Relaxed structures from a DFT study of perovskite CaTiO3 with 2 Al for Ti and 1 O vacancy in 8 formula units; lowest arrangement found, stress-free

They can include metastable forms, forms that only their symmetry keeps from distorting, and reference structures, such as a clean host or a free molecule. Many lattices were held, and may come from another functional. Learned potentials proposed many of the starting structures, and made any amorphous part.

A crystal, started in the perovskite structure (Al2Ca8Ti6O23), loosely relaxed in PBEsol with the lattice free:
{"group": "Pm", "cell": {"a": 7.541, "b": 7.601, "c": 7.549, "beta": 90.63}, "sites": [["Al", "2c", 0.2535, 0.274, 0.7617], ["Ca", "1a", 0.4735, 0, 0.0144], ["Ca", "1a", 0.4868, 0, 0.5261], ["Ca", "1a", 0.966, 0, 0.5175], ["Ca", "1a", 0.9826, 0, 0.0313], ["Ca", "1b", 0.0152, 0.5, 0.9899], ["Ca", "1b", 0.0176, 0.5, 0.5038], ["Ca", "1b", 0.5036, 0.5, 0.4819], ["Ca", "1b", 0.5244, 0.5, 0.9905], ["O", "1a", 0.3037, 0, 0.2778], ["O", "1a", 0.7135, 0, 0.2049], ["O", "1a", 0.7853, 0, 0.7927], ["O", "1b", 0.198, 0.5, 0.2415], ["O", "1b", 0.2775, 0.5, 0.8027], ["O", "1b", 0.7104, 0.5, 0.7167], ["O", "1b", 0.7822, 0.5, 0.309], ["O", "2c", 0.0064, 0.2659, 0.7186], ["O", "2c", 0.2136, 0.2054, 0.9982], ["O", "2c", 0.2814, 0.2641, 0.5147], ["O", "2c", 0.4902, 0.204, 0.7865], ["O", "2c", 0.4973, 0.2989, 0.2217], ["O", "2c", 0.7138, 0.2036, 0.504], ["O", "2c", 0.7821, 0.2977, 0.0046], ["O", "2c", 0.9974, 0.2023, 0.287], ["Ti", "2c", 0.2459, 0.2456, 0.256], ["Ti", "2c", 0.7449, 0.251, 0.2559], ["Ti", "2c", 0.7474, 0.2474, 0.7566]]}

A crystal, started in the perovskite structure (2 Al, 8 Ca, 23 O and 6 Ti atoms), loosely relaxed in PBEsol with the lattice free:
39
Lattice="7.5423 -0.0394 0.0083 -0.0396 7.6321 0.0041 0.0083 0.0041 7.5303" pbc="T T T"
O 1.601 5.31 0.028
O 5.514 1.583 0.105
Ca 7.304 3.733 0.122
O 6.029 5.835 0.082
Ca 3.779 0.104 0.182
Ca 7.357 0.151 0.186
Ca 3.695 3.734 0.172
O 3.738 5.89 1.634
O 5.388 3.714 1.725
O 1.537 7.521 1.668
O 0.002 2.118 1.752
Ti 1.867 5.632 1.934
Ti 1.886 1.772 1.994
Al 5.675 1.815 1.977
Ti 5.64 5.618 1.966
O 3.797 1.554 2.185
O 2.164 3.724 2.236
O 5.888 7.548 2.179
O -0.014 5.354 2.317
Ca 3.982 3.501 3.734
Ca 0.025 7.388 3.745
O 5.842 2.101 3.834
Ca 0.113 3.539 3.79
Ca 3.936 7.505 3.834
O 1.627 1.497 3.913
O 5.249 5.462 3.863
O 2.1 6.112 3.888
O 2.279 3.717 5.336
O 0.039 5.457 5.391
O 3.747 1.466 5.512
O 5.946 7.542 5.476
Ti 5.675 1.78 5.714
Al 1.953 1.98 5.694
Ti 1.936 5.433 5.652
Ti 5.623 5.634 5.745
O 0.099 2.069 5.963
O 5.382 3.752 5.995
O 3.702 6.061 6.071
O 2.18 1.89 7.53

A crystal, started in the perovskite structure (2 Al, 8 Ca, 23 O and 6 Ti atoms), relaxed in PBEsol with the lattice free:
39
Lattice="7.6156 0.0037 0.0476 0.0037 7.528 -0.0061 0.0474 -0.0062 7.5525" pbc="T T T"
Ca 0.189 3.79 0.101
Ca 3.945 3.739 0.155
O 5.96 3.763 1.564
O 7.606 5.996 1.567
O 7.596 1.546 1.688
O 2.261 7.523 1.715
Ti 1.944 1.889 1.891
Ti 5.706 1.871 1.894
Ti 1.911 5.621 1.909
Ti 5.757 5.643 1.899
O 3.796 2.242 2.147
O 1.47 3.762 2.09
O 3.793 5.347 2.215
O 5.414 7.522 2.216
Ca 7.486 0.023 3.644
Ca 3.608 7.468 3.665
O 1.769 1.596 3.849
O 6.094 5.366 3.776
O 1.566 5.913 3.775
O 5.887 2.135 3.856
Ca 4.047 3.796 3.891
Ca 0.128 3.73 3.959
O 3.85 5.833 5.271
O 2.203 3.691 5.363
O 5.913 0.06 5.468
Al 1.759 1.893 5.713
Al 5.933 1.927 5.735
Ti 1.988 5.604 5.662
Ti 5.732 5.65 5.684
O 5.374 3.698 5.859
O 1.966 0.063 5.966
O 7.653 2.155 6.031
O 0.042 5.432 5.965
Ca 7.538 0.019 7.419
O 5.386 1.611 7.508
O 2.268 2.135 7.52
Ca 3.752 7.494 7.515
O 2.265 5.356 7.552
O 5.412 5.886 7.554

A crystal, started in the perovskite structure (2 Al, 8 Ca, 23 O and 6 Ti atoms), relaxed in r2SCAN+rVV10 with the lattice free:
39
Lattice="7.6092 0.0021 0.0295 0.0022 7.5374 -0.0068 0.0294 -0.0069 7.5563" pbc="T T T"
Ca 3.928 3.748 0.138
Ca 0.192 3.786 0.078
O 5.985 3.768 1.56
O 7.607 6 1.557
O 7.608 1.551 1.696
O 2.276 7.534 1.721
Ti 1.936 1.882 1.886
Ti 5.691 1.881 1.885
Ti 1.897 5.64 1.903
Ti 5.738 5.642 1.894
O 3.806 2.249 2.108
O 1.497 3.767 2.085
O 3.8 5.35 2.207
O 5.422 7.534 2.184
Ca 7.474 0.023 3.661
Ca 3.644 7.484 3.686
O 5.856 2.132 3.844
O 6.08 5.388 3.767
O 1.556 5.911 3.774
O 1.822 1.616 3.858
Ca 0.105 3.731 3.933
Ca 3.97 3.778 3.882
O 3.82 5.809 5.269
O 5.813 0.068 5.445
O 2.147 3.696 5.391
Al 1.741 1.891 5.712
Al 5.904 1.924 5.716
Ti 1.956 5.623 5.664
Ti 5.694 5.644 5.673
O 5.359 3.692 5.842
O 1.945 0.063 5.952
O 7.626 2.114 5.979
O 7.622 5.469 5.999
Ca 7.501 0.021 7.418
O 5.392 1.624 7.495
O 2.239 2.123 7.51
O 5.391 5.883 7.543
Ca 3.745 7.513 7.507
O 2.244 5.377 7.553

A crystal, started in the perovskite structure (2 Al, 8 Ca, 23 O and 6 Ti atoms), relaxed in LDA with the lattice free:
39
Lattice="7.5369 0.0039 0.054 0.0039 7.4547 -0.008 0.0538 -0.008 7.4822" pbc="T T T"
Ca 0.201 3.752 0.102
Ca 3.907 3.704 0.172
O 5.914 3.726 1.537
O 7.539 5.95 1.549
O 7.53 1.521 1.668
O 2.263 7.448 1.699
Ti 1.914 1.866 1.873
Ti 5.64 1.857 1.883
Ti 1.877 5.572 1.887
Ti 5.687 5.585 1.887
O 3.765 2.231 2.137
O 1.454 3.724 2.077
O 3.767 5.288 2.203
O 5.366 7.45 2.216
Ca 7.4 0.022 3.606
Ca 3.565 7.393 3.629
O 6.052 5.303 3.746
O 1.547 5.863 3.741
O 1.749 1.569 3.815
O 5.844 2.128 3.824
Ca 0.141 3.689 3.934
Ca 4.006 3.758 3.862
O 3.816 5.778 5.213
O 2.184 3.651 5.305
O 5.854 0.061 5.411
Ti 1.964 5.551 5.611
Ti 5.671 5.589 5.629
Al 1.75 1.871 5.663
Al 5.871 1.909 5.685
O 5.31 3.662 5.814
O 1.943 0.056 5.92
O 0.047 5.371 5.918
O 7.578 2.138 5.991
Ca 7.433 0.018 7.345
O 5.336 1.582 7.445
O 2.267 2.115 7.45
Ca 3.713 7.417 7.434
O 2.264 5.293 7.484
O 5.364 5.842 7.488
